Relaxed surfaces of Sr2Sm8S9F10 (I-4m2)

Miller indices refer to the conventional cell with roughly a = 3.9 Å, c = 68.6 Å. A slab's termination, or an adsorbate's site, needn't be the most stable one. Unless it was free, the lattice is the bulk crystal's, which may come from another functional.

A (105) slab (30 F, 27 S, 24 Sm and 6 Sr atoms), relaxed in r2SCAN with the first 31 atoms held:
87
Lattice="3.9245 0 0 -1.9623 35.5938 0 0 0 26.7642" pbc="T T F"
F 0 20.417 11.502
F 1.962 27.489 11.489
S 1.962 35.389 11.713
S 0 14.822 11.94
Sm 1.962 21.898 11.927
Sm 1.962 7.746 11.952
S 0 29.849 12.166
F 1.962 2.162 12.392
F 0 9.227 12.377
S 1.962 24.652 12.717
Sm 0 3.644 12.817
Sr 1.962 32.348 12.883
S 1.962 11.481 13.023
Sm 0 18.374 12.958
F 0 33.537 13.223
F 1.962 19.876 13.389
F 0 26.941 13.373
S 0 6.398 13.607
Sr 1.962 14.281 13.826
Sm 1.962 28.423 13.798
Sm 1.962 0.139 13.853
S 0 22.164 14.045
F 0 1.614 14.276
F 1.962 8.686 14.263
F 1.962 30.619 14.428
S 1.962 17.082 14.629
Sm 0 10.188 14.693
Sm 0 24.919 14.835
S 1.962 3.91 14.934
F 0 19.335 15.275
F 1.962 26.408 15.262
F 0 22.99 7.063
F 0 9.797 7.412
F 1.962 4.964 8.011
S 0 16.952 8.043
S 0 1.891 8.158
Sm 1.962 23.289 8.179
S 0 31.001 8.373
Sm 1.962 9.421 8.498
F 1.962 20.435 8.642
Sr 1.962 33.27 8.795
S 1.962 25.755 8.893
Sm 0 4.519 9.04
F 0 34.706 9.037
S 1.962 12.3 9.204
Sm 0 19.199 9.215
S 0 7.601 9.583
Sr 1.962 15.451 9.561
F 0 28.148 9.704
Sm 1.962 29.676 9.885
Sm 1.962 1.188 10.047
S 0 22.936 10.171
F 1.962 31.852 10.636
F 0 2.769 10.746
F 1.962 9.761 10.665
S 1.962 18.092 10.943
Sm 0 26.17 10.866
S 1.962 5.004 11.147
Sm 0 11.929 11.108
Sm 1.962 6.557 15.588
S 0 12.918 15.627
S 1.962 34.189 15.587
Sm 1.962 20.745 15.795
F 1.962 0.982 15.948
F 0 8.182 15.994
S 0 28.666 16.056
Sm 0 2.65 16.703
Sm 0 17.381 16.812
S 1.962 24.13 16.796
Sr 1.962 31.232 16.854
F 1.962 18.813 17.076
S 1.962 10.11 17.182
S 0 5.745 17.512
Sm 1.962 27.312 17.53
Sr 1.962 13.063 17.576
F 0 32.338 17.624
Sm 0 34.837 17.62
S 0 21.161 17.785
S 1.962 15.865 18.013
Sm 0 8.321 18.34
F 0 26.294 18.415
S 1.962 1.939 18.511
F 1.962 29.203 18.51
Sm 0 23.556 18.718
F 1.962 34.395 18.672
F 1.962 8.156 19.5
F 1.962 23.764 19.869
